Relaxed structures from a DFT study of an adlayer of CH3CH(CH2)CH3 on Al/Sc-terminated Al3Sc(111)

They can include metastable forms and reference structures, such as a clean host or a free molecule. Learned potentials proposed many of the starting structures, and made any amorphous part.

A slab (Al48C4H9Sc16), relaxed in rev-vdW-DF2 with the first 32 atoms held:
77
Lattice="11.5808 0 0 -5.7904 10.0292 0 0 0 27.5" pbc="T T F"
Sc 0 0 6
Al 2.895 0 6
Sc 5.79 0 6
Al 8.686 0 6
Al -1.448 2.507 6
Al 1.448 2.507 6
Al 4.343 2.507 6
Al 7.238 2.507 6
Sc -2.895 5.015 6
Al 0 5.015 6
Sc 2.895 5.015 6
Al 5.79 5.015 6
Al -4.343 7.522 6
Al -1.448 7.522 6
Al 1.448 7.522 6
Al 4.343 7.522 6
Al 1.448 0.836 8.364
Al 4.343 0.836 8.364
Al 7.238 0.836 8.364
Al 10.133 0.836 8.364
Sc 0 3.343 8.364
Al 2.895 3.343 8.364
Sc 5.79 3.343 8.364
Al 8.686 3.343 8.364
Al -1.448 5.85 8.364
Al 1.448 5.85 8.364
Al 4.343 5.85 8.364
Al 7.238 5.85 8.364
Sc -2.895 8.358 8.364
Al 0 8.358 8.364
Sc 2.895 8.358 8.364
Al 5.79 8.358 8.364
Sc 2.908 1.694 10.692
Sc 8.681 1.679 10.715
Al -2.884 6.701 10.731
Sc -0.015 6.682 10.727
Al 2.878 6.707 10.743
Al 0.008 1.67 10.803
Al 5.798 1.719 10.765
Al -1.417 4.151 10.764
Al 1.408 4.159 10.771
Al 4.374 4.176 10.767
Al 7.214 4.178 10.764
Sc 5.795 6.707 10.755
Al -4.305 9.186 10.81
Al -1.465 9.192 10.76
Al 1.482 9.172 10.769
Al 4.321 9.197 10.772
Sc 5.809 0.011 13.046
Sc -2.893 5.022 13.042
Al 2.969 0.041 13.135
Sc 2.878 5.003 13.05
Al 4.184 7.502 13.099
Al -1.429 2.522 13.233
Al 1.444 2.507 13.221
Al -0.011 4.972 13.246
Al 5.791 5.008 13.24
Al -1.483 7.542 13.235
Sc 5.827 9.949 13.205
Al 2.883 10.002 13.216
Al 4.378 2.539 13.255
Al 7.236 2.523 13.259
Al 1.42 7.528 13.261
Al -4.292 7.556 13.275
C 6.471 8.397 15.128
H -0.122 0.508 15.159
H 5.786 7.572 15.394
H -4.123 8.123 15.548
C -5.569 9.686 15.841
H 2.247 0.465 16.032
H 3.963 8.978 16.14
C 1.354 0.297 16.653
C 4.781 9.43 16.721
H 1.041 1.267 17.067
H 10.202 0.341 17.159
H 5.045 8.745 17.541
H -4.157 9.664 17.488

A slab (Al48C4H9Sc16), relaxed in rev-vdW-DF2 with the first 32 atoms held:
77
Lattice="11.5808 0 0 -5.7904 10.0292 0 0 0 27.5" pbc="T T F"
Sc 0 0 6
Al 2.895 0 6
Sc 5.79 0 6
Al 8.686 0 6
Al -1.448 2.507 6
Al 1.448 2.507 6
Al 4.343 2.507 6
Al 7.238 2.507 6
Sc -2.895 5.015 6
Al 0 5.015 6
Sc 2.895 5.015 6
Al 5.79 5.015 6
Al -4.343 7.522 6
Al -1.448 7.522 6
Al 1.448 7.522 6
Al 4.343 7.522 6
Al 1.448 0.836 8.364
Al 4.343 0.836 8.364
Al 7.238 0.836 8.364
Al 10.133 0.836 8.364
Sc 0 3.343 8.364
Al 2.895 3.343 8.364
Sc 5.79 3.343 8.364
Al 8.686 3.343 8.364
Al -1.448 5.85 8.364
Al 1.448 5.85 8.364
Al 4.343 5.85 8.364
Al 7.238 5.85 8.364
Sc -2.895 8.358 8.364
Al 0 8.358 8.364
Sc 2.895 8.358 8.364
Al 5.79 8.358 8.364
Al 0.011 1.686 10.741
Sc 2.901 1.67 10.728
Al 5.772 1.686 10.738
Al 4.345 4.18 10.75
Sc -0.003 6.694 10.719
Sc 5.776 6.707 10.693
Sc 8.674 1.693 10.768
Al -1.436 4.186 10.753
Al 1.399 4.154 10.779
Al 7.184 4.161 10.812
Al -2.907 6.699 10.787
Al 2.884 6.731 10.768
Al -4.317 9.178 10.764
Al -1.486 9.165 10.769
Al 1.462 9.194 10.763
Al 4.3 9.184 10.774
Sc -0.007 10.025 13.047
Al -1.291 2.499 13.084
Sc 2.877 5.016 13.05
Sc 8.66 4.95 13.121
Al 5.716 5.058 13.131
Sc -5.775 10.011 13.056
Al 4.397 2.531 13.205
Al -0.011 4.987 13.241
Al -4.327 7.511 13.237
Al 1.456 7.54 13.245
Al -2.897 9.983 13.246
Al 2.875 10.001 13.239
Al 1.477 2.497 13.273
Al -1.47 7.514 13.263
Al 4.31 7.539 13.255
Al 7.224 2.481 13.361
C 7.966 3.4 15.133
H 8.604 4.325 15.171
H 8.668 2.625 15.5
H 5.98 4.065 15.719
H 6.054 1.569 16.006
C 6.861 3.595 16.2
C 6.418 2.255 16.789
H 7.595 5.532 16.893
H 7.257 1.761 17.305
C 7.338 4.543 17.305
H 5.603 2.396 17.515
H 8.233 4.139 17.806
H 6.556 4.684 18.068

A slab (Al48C4H9Sc16), relaxed in rev-vdW-DF2 with the first 32 atoms held:
77
Lattice="11.5808 0 0 -5.7904 10.0292 0 0 0 27.5" pbc="T T F"
Sc 0 0 6
Al 2.895 0 6
Sc 5.79 0 6
Al 8.686 0 6
Al -1.448 2.507 6
Al 1.448 2.507 6
Al 4.343 2.507 6
Al 7.238 2.507 6
Sc -2.895 5.015 6
Al 0 5.015 6
Sc 2.895 5.015 6
Al 5.79 5.015 6
Al -4.343 7.522 6
Al -1.448 7.522 6
Al 1.448 7.522 6
Al 4.343 7.522 6
Al 1.448 0.836 8.364
Al 4.343 0.836 8.364
Al 7.238 0.836 8.364
Al 10.133 0.836 8.364
Sc 0 3.343 8.364
Al 2.895 3.343 8.364
Sc 5.79 3.343 8.364
Al 8.686 3.343 8.364
Al -1.448 5.85 8.364
Al 1.448 5.85 8.364
Al 4.343 5.85 8.364
Al 7.238 5.85 8.364
Sc -2.895 8.358 8.364
Al 0 8.358 8.364
Sc 2.895 8.358 8.364
Al 5.79 8.358 8.364
Sc 2.88 1.693 10.693
Sc 8.682 1.679 10.719
Al -2.913 6.7 10.737
Al 2.905 6.7 10.742
Sc 5.796 6.684 10.727
Al -4.341 9.194 10.75
Al -0.012 1.716 10.768
Al 5.778 1.684 10.788
Al -1.434 4.179 10.762
Al 1.405 4.17 10.774
Al 4.368 4.163 10.764
Al 7.199 4.15 10.769
Sc -0.012 6.707 10.767
Al -1.502 9.175 10.812
Al 1.459 9.201 10.753
Al 4.294 9.168 10.779
Sc 8.678 5.009 13.046
Al 2.82 0.044 13.131
Sc 11.562 0.001 13.05
Sc 2.909 4.996 13.056
Al 1.603 7.513 13.085
Sc -0.027 9.965 13.122
Al -1.44 2.525 13.245
Al 4.358 2.496 13.237
Al -0.02 4.986 13.239
Al 5.787 4.968 13.246
Al -4.29 7.545 13.203
Al 2.884 10.002 13.241
Al 1.414 2.524 13.255
Al 7.215 2.499 13.263
Al 4.372 7.511 13.273
Al -1.462 7.494 13.356
C -0.731 8.41 15.131
H -0.124 9.355 15.177
H -0.009 7.653 15.497
H -2.741 9.008 15.709
H -2.583 6.515 15.991
C -1.847 8.567 16.194
C -2.248 7.212 16.778
H 4.609 0.496 16.892
H -1.396 6.745 17.3
C -1.408 9.529 17.303
H -3.072 7.322 17.499
H -0.503 9.155 17.809
H -2.198 9.645 18.06

A slab (Al48C4H9Sc16), relaxed in rev-vdW-DF2 with the first 32 atoms held:
77
Lattice="11.5808 0 0 -5.7904 10.0292 0 0 0 27.5" pbc="T T F"
Sc 0 0 6
Al 2.895 0 6
Sc 5.79 0 6
Al 8.686 0 6
Al -1.448 2.507 6
Al 1.448 2.507 6
Al 4.343 2.507 6
Al 7.238 2.507 6
Sc -2.895 5.015 6
Al 0 5.015 6
Sc 2.895 5.015 6
Al 5.79 5.015 6
Al -4.343 7.522 6
Al -1.448 7.522 6
Al 1.448 7.522 6
Al 4.343 7.522 6
Al 1.448 0.836 8.364
Al 4.343 0.836 8.364
Al 7.238 0.836 8.364
Al 10.133 0.836 8.364
Sc 0 3.343 8.364
Al 2.895 3.343 8.364
Sc 5.79 3.343 8.364
Al 8.686 3.343 8.364
Al -1.448 5.85 8.364
Al 1.448 5.85 8.364
Al 4.343 5.85 8.364
Al 7.238 5.85 8.364
Sc -2.895 8.358 8.364
Al 0 8.358 8.364
Sc 2.895 8.358 8.364
Al 5.79 8.358 8.364
Sc 2.892 1.678 10.72
Sc 8.67 1.691 10.694
Al -2.882 6.701 10.737
Sc 0.007 6.684 10.731
Al 2.877 6.704 10.742
Al -4.33 9.202 10.749
Al -0.011 1.681 10.786
Al 5.778 1.717 10.769
Al 1.409 4.149 10.768
Al -1.421 4.162 10.761
Al 4.354 4.178 10.759
Al 7.198 4.169 10.766
Sc 5.781 6.708 10.774
Al -1.494 9.168 10.781
Al 1.448 9.193 10.751
Al 4.288 9.175 10.812
Sc -2.882 4.997 13.048
Sc 2.885 5.005 13.045
Sc 5.772 0 13.054
Al 8.603 0.039 13.125
Al -4.181 7.533 13.076
Sc 5.768 9.962 13.12
Al -1.433 2.498 13.228
Al -0.005 4.964 13.242
Al 5.762 4.971 13.208
Al 1.499 7.542 13.223
Al 1.425 2.497 13.265
Al 4.348 2.52 13.251
Al 7.206 2.523 13.258
Al -1.417 7.509 13.276
Al -2.905 10.007 13.251
Al 4.316 7.497 13.367
C 4.962 8.479 15.143
H 5.399 9.513 15.189
H 6.546 7.018 15.483
H 3.968 8.638 15.603
H 4.35 5.952 16.095
C 5.804 7.587 16.086
H -4.301 9.124 16.562
C 4.925 6.565 16.808
C 6.599 8.433 17.085
H 5.534 5.883 17.421
H 4.208 7.074 17.473
H -4.377 7.796 17.749
H 5.919 9.033 17.712

A slab (Al48C4H9Sc16), relaxed in rev-vdW-DF2 with the first 32 atoms held:
77
Lattice="11.5808 0 0 -5.7904 10.0292 0 0 0 27.5" pbc="T T F"
Sc 0 0 6
Al 2.895 0 6
Sc 5.79 0 6
Al 8.686 0 6
Al -1.448 2.507 6
Al 1.448 2.507 6
Al 4.343 2.507 6
Al 7.238 2.507 6
Sc -2.895 5.015 6
Al 0 5.015 6
Sc 2.895 5.015 6
Al 5.79 5.015 6
Al -4.343 7.522 6
Al -1.448 7.522 6
Al 1.448 7.522 6
Al 4.343 7.522 6
Al 1.448 0.836 8.364
Al 4.343 0.836 8.364
Al 7.238 0.836 8.364
Al 10.133 0.836 8.364
Sc 0 3.343 8.364
Al 2.895 3.343 8.364
Sc 5.79 3.343 8.364
Al 8.686 3.343 8.364
Al -1.448 5.85 8.364
Al 1.448 5.85 8.364
Al 4.343 5.85 8.364
Al 7.238 5.85 8.364
Sc -2.895 8.358 8.364
Al 0 8.358 8.364
Sc 2.895 8.358 8.364
Al 5.79 8.358 8.364
Sc 2.879 1.691 10.694
Sc 8.681 1.678 10.72
Al -2.915 6.704 10.742
Al 2.907 6.701 10.739
Sc 5.796 6.684 10.73
Al -0.013 1.717 10.769
Al 5.779 1.68 10.787
Al 7.199 4.149 10.768
Al -1.437 4.177 10.758
Al 1.407 4.169 10.766
Al 4.369 4.162 10.761
Sc -0.01 6.707 10.774
Al -4.343 9.193 10.751
Al -1.503 9.175 10.813
Al 1.461 9.201 10.752
Al 4.296 9.168 10.78
Sc 2.907 4.996 13.049
Sc 8.675 5.005 13.044
Al 2.812 0.04 13.124
Sc 11.562 -0.001 13.053
Al 1.608 7.531 13.08
Sc -0.022 9.961 13.123
Al 4.357 2.497 13.228
Al -0.03 4.97 13.207
Al 5.785 4.964 13.241
Al -4.294 7.542 13.222
Al -1.444 2.519 13.251
Al 1.415 2.523 13.257
Al 7.214 2.496 13.265
Al 4.373 7.509 13.276
Al 2.885 10.006 13.253
Al -1.479 7.497 13.361
C -0.84 8.468 15.144
H -0.323 9.464 15.196
H 0.637 6.903 15.501
H -1.827 8.694 15.591
H -1.642 5.992 16.076
C -0.074 7.518 16.096
H 1.496 8.948 16.603
C -1.034 6.558 16.801
C 0.76 8.305 17.111
H -0.485 5.832 17.418
H -1.723 7.115 17.457
H 0.113 8.948 17.729
H 1.308 7.627 17.783

A slab (Al48C8H18Sc16), relaxed in rev-vdW-DF2 with the first 32 atoms held:
90
Lattice="11.5808 0 0 -5.7904 10.0292 0 0 0 27.5" pbc="T T F"
Sc 0 0 6
Al 2.895 0 6
Sc 5.79 0 6
Al 8.686 0 6
Al -1.448 2.507 6
Al 1.448 2.507 6
Al 4.343 2.507 6
Al 7.238 2.507 6
Sc -2.895 5.015 6
Al 0 5.015 6
Sc 2.895 5.015 6
Al 5.79 5.015 6
Al -4.343 7.522 6
Al -1.448 7.522 6
Al 1.448 7.522 6
Al 4.343 7.522 6
Al 1.448 0.836 8.364
Al 4.343 0.836 8.364
Al 7.238 0.836 8.364
Al 10.133 0.836 8.364
Sc 0 3.343 8.364
Al 2.895 3.343 8.364
Sc 5.79 3.343 8.364
Al 8.686 3.343 8.364
Al -1.448 5.85 8.364
Al 1.448 5.85 8.364
Al 4.343 5.85 8.364
Al 7.238 5.85 8.364
Sc -2.895 8.358 8.364
Al 0 8.358 8.364
Sc 2.895 8.358 8.364
Al 5.79 8.358 8.364
Al -0.005 1.667 10.708
Al 5.786 1.667 10.706
Al -1.451 4.198 10.739
Al 4.339 4.199 10.737
Sc -0.016 6.708 10.697
Sc 5.774 6.708 10.697
Sc 2.896 1.69 10.785
Sc 8.687 1.689 10.785
Al 1.38 4.15 10.819
Al 7.171 4.15 10.821
Al -2.917 6.704 10.783
Al 2.874 6.705 10.782
Al -4.324 9.187 10.754
Al -1.494 9.169 10.762
Al 1.466 9.186 10.753
Al 4.297 9.169 10.762
Sc 0.005 9.999 13.035
Sc 5.796 10 13.036
Al -1.251 2.519 13.067
Al 4.539 2.521 13.064
Sc 2.859 4.945 13.117
Sc 8.65 4.944 13.122
Al -0.086 5.062 13.144
Al 5.704 5.063 13.143
Al 1.45 7.504 13.239
Al 7.24 7.504 13.24
Al -2.917 9.957 13.214
Al 2.872 9.956 13.21
Al -1.486 7.518 13.267
Al 4.304 7.518 13.266
Al 1.478 2.446 13.387
Al 7.266 2.446 13.38
C 7.866 3.441 15.158
C 2.078 3.46 15.156
H 8.398 4.429 15.199
H 2.525 4.49 15.191
H 9.344 1.883 15.54
H 3.662 2.006 15.528
H 1.083 3.631 15.61
H 6.881 3.682 15.6
H 1.46 0.94 16.124
H 7.06 0.965 16.084
C 8.623 2.495 16.123
C 2.912 2.577 16.117
H 4.371 4.128 16.602
H -1.407 3.939 16.652
C 7.655 1.535 16.817
C 2.024 1.562 16.839
C 3.689 3.435 17.121
C 9.437 3.288 17.151
H 8.197 0.812 17.445
H 2.625 0.888 17.468
H 1.296 2.079 17.487
H 6.955 2.093 17.461
H 2.998 4.036 17.735
H 9.982 2.613 17.829
H 4.289 2.807 17.798
H 8.778 3.926 17.761

A slab (Al48C8H18Sc16), relaxed in rev-vdW-DF2 with the first 32 atoms held:
90
Lattice="11.5808 0 0 -5.7904 10.0292 0 0 0 27.5" pbc="T T F"
Sc 0 0 6
Al 2.895 0 6
Sc 5.79 0 6
Al 8.686 0 6
Al -1.448 2.507 6
Al 1.448 2.507 6
Al 4.343 2.507 6
Al 7.238 2.507 6
Sc -2.895 5.015 6
Al 0 5.015 6
Sc 2.895 5.015 6
Al 5.79 5.015 6
Al -4.343 7.522 6
Al -1.448 7.522 6
Al 1.448 7.522 6
Al 4.343 7.522 6
Al 1.448 0.836 8.364
Al 4.343 0.836 8.364
Al 7.238 0.836 8.364
Al 10.133 0.836 8.364
Sc 0 3.343 8.364
Al 2.895 3.343 8.364
Sc 5.79 3.343 8.364
Al 8.686 3.343 8.364
Al -1.448 5.85 8.364
Al 1.448 5.85 8.364
Al 4.343 5.85 8.364
Al 7.238 5.85 8.364
Sc -2.895 8.358 8.364
Al 0 8.358 8.364
Sc 2.895 8.358 8.364
Al 5.79 8.358 8.364
Sc 2.88 1.696 10.694
Sc 8.67 1.696 10.694
Al -2.901 6.678 10.706
Al 2.89 6.678 10.707
Al -4.348 9.214 10.738
Al 1.443 9.214 10.739
Al -0.022 1.692 10.783
Al 5.769 1.692 10.783
Al -1.428 4.174 10.76
Al 1.399 4.156 10.77
Al 4.363 4.174 10.76
Al 7.19 4.156 10.77
Sc -0.002 6.704 10.778
Sc 5.789 6.704 10.777
Al -1.516 9.166 10.816
Al 4.274 9.166 10.816
Sc 2.904 4.987 13.044
Sc 8.694 4.987 13.044
Al 2.813 0.045 13.136
Al 8.604 0.045 13.137
Al -4.151 7.521 13.06
Al 1.64 7.521 13.062
Sc -0.042 9.963 13.115
Sc 5.748 9.963 13.115
Al 4.347 2.492 13.242
Al 10.138 2.492 13.242
Al -0.013 4.96 13.245
Al 5.777 4.96 13.244
Al 1.408 2.505 13.262
Al 7.199 2.505 13.262
Al -1.409 7.461 13.371
Al 4.382 7.461 13.371
C -0.715 8.407 15.14
C 5.08 8.404 15.139
H -0.101 9.348 15.176
H 5.692 9.347 15.175
H 5.803 7.649 15.512
H 0.005 7.651 15.517
H 3.088 9.05 15.718
H -2.706 9.06 15.714
H -2.647 6.565 15.968
H 3.16 6.553 15.969
C -1.831 8.582 16.199
C 3.967 8.575 16.201
C -2.282 7.235 16.764
C 3.522 7.225 16.766
H 4.687 0.479 16.929
H 10.48 0.474 16.93
H -1.446 6.726 17.274
H 4.36 6.721 17.275
C -1.367 9.514 17.324
C 4.43 9.508 17.325
H -3.097 7.367 17.493
H 2.706 7.354 17.494
H -0.478 9.101 17.83
H 5.322 9.098 17.828
H -2.157 9.647 18.08
H 3.642 9.637 18.084

A slab (Al48C8H18Sc16), relaxed in rev-vdW-DF2 with the first 32 atoms held:
90
Lattice="11.5808 0 0 -5.7904 10.0292 0 0 0 27.5" pbc="T T F"
Sc 0 0 6
Al 2.895 0 6
Sc 5.79 0 6
Al 8.686 0 6
Al -1.448 2.507 6
Al 1.448 2.507 6
Al 4.343 2.507 6
Al 7.238 2.507 6
Sc -2.895 5.015 6
Al 0 5.015 6
Sc 2.895 5.015 6
Al 5.79 5.015 6
Al -4.343 7.522 6
Al -1.448 7.522 6
Al 1.448 7.522 6
Al 4.343 7.522 6
Al 1.448 0.836 8.364
Al 4.343 0.836 8.364
Al 7.238 0.836 8.364
Al 10.133 0.836 8.364
Sc 0 3.343 8.364
Al 2.895 3.343 8.364
Sc 5.79 3.343 8.364
Al 8.686 3.343 8.364
Al -1.448 5.85 8.364
Al 1.448 5.85 8.364
Al 4.343 5.85 8.364
Al 7.238 5.85 8.364
Sc -2.895 8.358 8.364
Al 0 8.358 8.364
Sc 2.895 8.358 8.364
Al 5.79 8.358 8.364
Sc 2.879 1.696 10.694
Sc 8.67 1.695 10.695
Al -2.901 6.677 10.706
Al 2.889 6.677 10.707
Al -4.349 9.214 10.738
Al 1.442 9.213 10.74
Al -0.022 1.691 10.784
Al 5.768 1.691 10.783
Al -1.428 4.173 10.76
Al 1.398 4.156 10.77
Al 4.362 4.173 10.76
Al 7.189 4.155 10.77
Sc -0.002 6.704 10.777
Sc 5.789 6.703 10.776
Al -1.517 9.166 10.816
Al 4.274 9.165 10.817
Sc 2.903 4.986 13.044
Sc 8.693 4.986 13.043
Al 2.811 0.044 13.135
Al 8.603 0.043 13.142
Al -4.152 7.519 13.058
Al 1.637 7.519 13.062
Sc -0.044 9.962 13.117
Sc 5.746 9.961 13.117
Al 4.346 2.491 13.242
Al 10.136 2.49 13.243
Al -0.014 4.959 13.244
Al 5.777 4.959 13.241
Al 1.407 2.504 13.263
Al 7.197 2.503 13.262
Al -1.411 7.459 13.369
Al 4.38 7.458 13.364
C -0.732 8.407 15.142
C 5.077 8.386 15.139
H -0.139 9.362 15.182
H 5.641 9.358 15.184
H -0.001 7.665 15.522
H 5.832 7.658 15.499
H -2.747 9.004 15.694
H 3.072 8.961 15.745
H 3.203 6.462 15.922
H -2.606 6.513 15.971
C 3.964 8.495 16.209
C -1.861 8.559 16.191
C 3.558 7.117 16.736
C -2.275 7.203 16.765
H 4.586 0.485 16.907
H 10.433 0.386 16.998
H 4.414 6.617 17.22
H -1.43 6.729 17.292
C -1.439 9.516 17.311
C 4.41 9.402 17.362
H 2.748 7.202 17.476
H -3.104 7.316 17.48
H 5.315 8.998 17.847
H -0.541 9.139 17.828
H 3.623 9.487 18.128
H -2.24 9.63 18.058

A slab (Al48C8H18Sc16), relaxed in rev-vdW-DF2 with the first 32 atoms held:
90
Lattice="11.5808 0 0 -5.7904 10.0292 0 0 0 27.5" pbc="T T F"
Sc 0 0 6
Al 2.895 0 6
Sc 5.79 0 6
Al 8.686 0 6
Al -1.448 2.507 6
Al 1.448 2.507 6
Al 4.343 2.507 6
Al 7.238 2.507 6
Sc -2.895 5.015 6
Al 0 5.015 6
Sc 2.895 5.015 6
Al 5.79 5.015 6
Al -4.343 7.522 6
Al -1.448 7.522 6
Al 1.448 7.522 6
Al 4.343 7.522 6
Al 1.448 0.836 8.364
Al 4.343 0.836 8.364
Al 7.238 0.836 8.364
Al 10.133 0.836 8.364
Sc 0 3.343 8.364
Al 2.895 3.343 8.364
Sc 5.79 3.343 8.364
Al 8.686 3.343 8.364
Al -1.448 5.85 8.364
Al 1.448 5.85 8.364
Al 4.343 5.85 8.364
Al 7.238 5.85 8.364
Sc -2.895 8.358 8.364
Al 0 8.358 8.364
Sc 2.895 8.358 8.364
Al 5.79 8.358 8.364
Sc 2.866 1.672 10.694
Al 4.322 4.173 10.738
Al 7.242 4.188 10.707
Sc -0.03 6.687 10.694
Al 1.427 9.188 10.738
Al 4.346 9.202 10.707
Al -0.005 1.725 10.77
Al 5.779 1.744 10.815
Sc 8.668 1.664 10.778
Al -1.434 4.164 10.761
Al 1.418 4.187 10.783
Al -2.9 6.739 10.77
Sc 5.773 6.678 10.778
Al 2.884 6.759 10.815
Al -4.329 9.179 10.76
Al -1.477 9.202 10.783
Sc 0.027 0.006 13.044
Sc -2.868 5.02 13.045
Sc 5.826 0.07 13.114
Al 4.262 2.556 13.135
Al 5.887 4.849 13.061
Sc 2.931 5.084 13.114
Al 1.367 7.571 13.134
Al 2.991 9.863 13.061
Al 2.91 0.004 13.242
Al -1.408 2.546 13.245
Al 0.015 5.019 13.242
Al -4.303 7.561 13.245
Al 1.429 2.543 13.262
Al -1.466 7.557 13.262
Al 7.309 2.504 13.372
Al 4.413 7.519 13.374
C 6.831 1.428 15.14
C 3.938 6.439 15.14
H 6.324 0.425 15.174
H 3.456 5.423 15.171
H 7.845 1.184 15.519
H 4.955 6.216 15.521
H 5.276 2.837 15.702
H 2.341 7.799 15.707
H 7.477 4.01 15.983
H 4.502 9.045 15.979
C 6.117 2.308 16.194
C 3.201 7.298 16.196
C 7.061 3.362 16.773
C 4.114 8.382 16.771
H 4.789 0.726 16.902
H 1.928 5.674 16.911
C 5.521 1.442 17.309
H 7.907 2.884 17.295
C 2.637 6.414 17.314
H 4.978 7.932 17.286
H 6.536 4.007 17.494
H 3.571 9.007 17.497
H 6.311 0.868 17.821
H 3.448 5.867 17.824
H 5.008 2.062 18.062
H 2.108 7.017 18.068

A slab (Al48C12H27Sc16), relaxed in rev-vdW-DF2 with the first 32 atoms held:
103
Lattice="11.5808 0 0 -5.7904 10.0292 0 0 0 27.5" pbc="T T F"
Sc 0 0 6
Al 2.895 0 6
Sc 5.79 0 6
Al 8.686 0 6
Al -1.448 2.507 6
Al 1.448 2.507 6
Al 4.343 2.507 6
Al 7.238 2.507 6
Sc -2.895 5.015 6
Al 0 5.015 6
Sc 2.895 5.015 6
Al 5.79 5.015 6
Al -4.343 7.522 6
Al -1.448 7.522 6
Al 1.448 7.522 6
Al 4.343 7.522 6
Al 1.448 0.836 8.364
Al 4.343 0.836 8.364
Al 7.238 0.836 8.364
Al 10.133 0.836 8.364
Sc 0 3.343 8.364
Al 2.895 3.343 8.364
Sc 5.79 3.343 8.364
Al 8.686 3.343 8.364
Al -1.448 5.85 8.364
Al 1.448 5.85 8.364
Al 4.343 5.85 8.364
Al 7.238 5.85 8.364
Sc -2.895 8.358 8.364
Al 0 8.358 8.364
Sc 2.895 8.358 8.364
Al 5.79 8.358 8.364
Al 5.776 1.649 10.723
Al -0.018 1.675 10.701
Al -1.462 4.209 10.731
Al 4.348 4.191 10.739
Al -2.933 6.686 10.747
Sc -0.027 6.728 10.741
Al 2.886 6.683 10.744
Sc 5.783 6.705 10.706
Al -4.342 9.201 10.739
Al 1.458 9.201 10.744
Sc 2.882 1.711 10.753
Sc 8.684 1.692 10.783
Al 7.169 4.141 10.811
Al 1.37 4.157 10.817
Al -1.516 9.17 10.803
Al 4.286 9.161 10.765
Sc 5.779 10.003 13.027
Al 2.808 0.005 13.114
Al -1.271 2.521 13.06
Al 4.527 2.471 13.083
Sc 2.879 4.922 13.107
Sc 8.639 4.936 13.109
Al 5.711 5.032 13.147
Al -0.11 5.06 13.126
Al 1.584 7.466 13.077
Sc -0.012 9.925 13.101
Al -4.314 7.51 13.209
Al 2.872 9.949 13.212
Al 4.348 7.499 13.282
Al 7.268 2.408 13.399
Al 1.446 2.459 13.364
Al -1.504 7.478 13.373
C 2.03 3.473 15.139
C -0.72 8.374 15.137
H -0.017 9.252 15.137
C 7.857 3.422 15.168
H 2.644 4.414 15.179
H 8.236 4.479 15.178
H 9.547 2.091 15.535
H 1.054 3.798 15.546
H -0.055 7.561 15.497
H 3.38 1.828 15.617
H 6.861 3.545 15.638
H -2.574 9.282 15.808
H -2.87 6.798 16
H 7.446 0.863 16.145
H 1.018 1.08 16.084
C 8.76 2.608 16.126
C 2.681 2.501 16.156
C -1.76 8.668 16.242
H -1.456 4.244 16.593
H 4.305 3.847 16.72
C 1.613 1.636 16.829
C -2.378 7.383 16.793
C 7.956 1.532 16.857
H 5.049 0.415 17.009
C 9.477 3.525 17.12
C 3.5 3.268 17.201
H -1.602 6.746 17.251
H 0.919 2.268 17.409
C -1.113 9.475 17.374
H 2.064 0.906 17.517
H 8.608 0.913 17.492
H 7.189 1.994 17.501
H -3.133 7.608 17.562
H 8.748 4.099 17.716
H -1.477 2.944 17.816
H 2.859 3.974 17.754
H -0.257 8.925 17.8
H 3.959 2.582 17.93
H -1.829 9.666 18.189

A slab (Al48C12H27Sc16), relaxed in rev-vdW-DF2 with the first 32 atoms held:
103
Lattice="11.5808 0 0 -5.7904 10.0292 0 0 0 27.5" pbc="T T F"
Sc 0 0 6
Al 2.895 0 6
Sc 5.79 0 6
Al 8.686 0 6
Al -1.448 2.507 6
Al 1.448 2.507 6
Al 4.343 2.507 6
Al 7.238 2.507 6
Sc -2.895 5.015 6
Al 0 5.015 6
Sc 2.895 5.015 6
Al 5.79 5.015 6
Al -4.343 7.522 6
Al -1.448 7.522 6
Al 1.448 7.522 6
Al 4.343 7.522 6
Al 1.448 0.836 8.364
Al 4.343 0.836 8.364
Al 7.238 0.836 8.364
Al 10.133 0.836 8.364
Sc 0 3.343 8.364
Al 2.895 3.343 8.364
Sc 5.79 3.343 8.364
Al 8.686 3.343 8.364
Al -1.448 5.85 8.364
Al 1.448 5.85 8.364
Al 4.343 5.85 8.364
Al 7.238 5.85 8.364
Sc -2.895 8.358 8.364
Al 0 8.358 8.364
Sc 2.895 8.358 8.364
Al 5.79 8.358 8.364
Sc 2.871 1.713 10.746
Al 5.78 1.674 10.748
Sc 8.678 1.693 10.701
Al -1.45 4.187 10.744
Al 4.358 4.186 10.748
Al -2.917 6.692 10.709
Sc -0.017 6.724 10.743
Al 2.883 6.651 10.711
Al -4.357 9.221 10.736
Al 1.447 9.208 10.73
Al -0.039 1.675 10.754
Al 7.179 4.15 10.775
Al 1.377 4.153 10.807
Sc 5.785 6.707 10.784
Al -1.524 9.172 10.809
Al 4.272 9.156 10.807
Sc 8.677 4.987 13.04
Al 1.633 7.474 13.041
Al 2.791 0.025 13.124
Al 8.607 0.016 13.12
Al 4.479 2.467 13.093
Sc 2.887 4.909 13.104
Al -0.09 5.031 13.115
Al -4.175 7.519 13.08
Sc -0.02 9.939 13.098
Sc 5.734 9.948 13.109
Al -1.42 2.491 13.226
Al 7.243 2.482 13.28
Al 5.772 4.951 13.258
Al 1.387 2.453 13.37
Al 4.369 7.424 13.39
Al -1.439 7.478 13.365
C 2.003 3.438 15.148
C -0.637 8.386 15.116
H 0.085 9.25 15.124
H 2.554 4.416 15.168
C 4.988 8.398 15.165
H 5.573 9.356 15.179
H 0.019 7.558 15.461
H 3.426 1.847 15.592
H 1.02 3.714 15.574
H 5.719 7.672 15.576
H 2.948 8.966 15.652
H -2.453 9.337 15.826
H -2.855 6.868 15.944
H 3.166 6.504 16.059
H 1.124 1.028 16.164
C 2.729 2.508 16.15
C 3.839 8.577 16.188
C -1.66 8.68 16.236
H 4.339 3.905 16.622
C -2.325 7.402 16.75
H 10.194 0.564 16.805
C 3.454 7.242 16.824
C 1.72 1.619 16.878
H 5.237 0.356 17.043
C 3.571 3.313 17.145
H -1.571 6.714 17.169
C 4.206 9.609 17.259
H 4.3 6.822 17.395
C -0.974 9.427 17.387
H 1.021 2.234 17.47
H 2.603 7.364 17.513
H -3.055 7.631 17.542
H 2.222 0.92 17.563
H 2.935 4.01 17.717
H -0.147 8.823 17.797
H 5.11 9.299 17.809
H 4.081 2.65 17.862
H 3.388 9.729 17.987
H -1.678 9.635 18.208
